Relaxed point defects in Ag6TeO8 (R-3)

Each is one defect in a periodic cell, named by the atoms that it adds and removes. Nearby atoms may have rearranged, and its site needn't be the most stable one. Unless it was free, the lattice is the bulk crystal's, which may come from another functional.

One O vacancy (Ag48O63Te8, net moment 0.1 μB), relaxed in r2SCAN:
119
Lattice="-8.8945 5.1353 6.0807 8.8945 5.1353 6.0807 0 10.2705 -6.0807" pbc="T T T"
Ag -1.954 10.673 -3.186
Ag 1.239 11.919 -3.208
Ag 0.537 9.184 -2.804
O -0.248 6.676 -1.952
O 3.1 11.934 -1.951
O -2.991 12.208 -1.928
O 2.979 8.354 -1.205
O -3.044 8.691 -1.122
O 0.162 13.806 -1.136
O 0.11 9.808 -0.813
Ag 0.78 3.121 -0.265
Ag -2.086 5.366 -0.285
Ag 1.249 6.76 -0.348
Ag -3.629 10.936 -0.257
Ag 5.209 10.87 -0.3
Ag 5.687 14.569 -0.25
Ag -6.631 13.038 -0.156
Ag 2.375 13.094 -0.211
Ag -3.13 14.473 -0.247
Ag -0.502 11.897 -0.103
Te -4.365 7.773 -0.005
Te -0.007 15.348 0.038
Te 8.844 15.358 0.063
Ag -1.267 8.569 0.246
Ag 2.036 9.8 0.221
O -0.004 5.095 0.841
O -4.462 12.867 0.838
O 4.5 12.843 0.874
O 3.049 6.782 1.026
O 4.197 9.313 1.016
O -0.111 1.583 1.148
O -2.847 7.122 1.063
O -4.497 9.377 1.1
O -1.332 14.421 1.111
O 7.423 14.554 1.139
O 1.457 14.66 1.132
O -7.615 14.532 1.215
O 2.975 3.298 1.932
O -3.096 3.516 1.92
O 7.387 10.915 1.871
O -1.338 10.996 1.918
O 1.442 11.028 1.938
O -7.61 11.165 1.916
O -4.336 16.394 1.901
O 4.559 16.428 1.936
O 0.072 8.577 1.986
O 0.004 5.112 2.167
O -4.425 12.858 2.165
O 4.537 12.862 2.201
Ag -3.58 5.801 2.733
Ag 5.681 9.387 2.693
Ag 0.769 13.371 2.735
Ag 5.161 5.75 2.775
Ag 2.305 7.902 2.788
Ag -6.504 8.075 2.761
Ag -3.137 9.491 2.827
Ag -2.101 15.696 2.762
Ag 1.331 17.056 2.79
Te -4.445 2.631 3.032
Te 4.424 2.583 3.02
Te 8.847 10.26 3.001
Te 0.031 10.235 3.055
Ag -2.282 12.562 3.235
Ag 6.643 12.665 3.199
Ag -5.264 14.814 3.232
Ag -1.291 3.478 3.285
Ag 2.068 4.84 3.316
Ag -5.833 11.242 3.271
Ag 3.716 14.851 3.302
Ag -0.788 7.075 3.384
Ag 3.164 11.185 3.352
O -4.395 7.748 3.879
O 4.424 7.737 3.856
O -0.002 15.382 3.887
O 7.494 9.282 4.045
O 4.303 4.183 4.143
O -4.533 4.251 4.118
O -7.502 9.542 4.129
O 0.01 11.856 4.147
O 3.111 17.15 4.145
O -3.013 17.28 4.108
O -1.337 9.412 4.18
O 1.448 9.468 4.164
O -4.348 11.198 4.934
O -1.463 5.795 5.016
O 7.458 5.855 4.99
O 1.323 6.031 5.031
O 4.649 11.298 4.979
O 3.06 13.583 4.989
O -3.127 13.712 4.952
O 0.022 18.901 5.013
O -7.552 5.936 5.066
O -4.415 7.714 5.199
O 4.433 7.753 5.183
O -0.004 15.371 5.205
Ag 0.718 8.291 5.892
Ag -2.057 10.645 5.853
Ag 1.412 11.893 5.868
Te -4.484 12.808 6.022
Ag -2.349 7.395 6.348
Ag 6.526 7.413 6.324
Ag -5.248 9.644 6.301
Ag 3.693 9.719 6.305
Ag -1.328 13.72 6.308
Ag -5.797 5.999 6.388
Ag 3.109 6.102 6.369
Ag 2.086 15.076 6.361
Ag -0.781 17.35 6.37
O 0.022 10.297 6.991
O -0.143 6.679 7.243
O 3.257 11.981 7.224
O -3.066 12.163 7.192
O 3.006 8.478 8
O -3.137 8.639 8.002
O 0.114 13.772 7.969
O 0.005 10.282 8.327
Ag -1.357 8.648 9.381
Ag 2.078 9.928 9.429
Ag -0.724 12.232 9.389
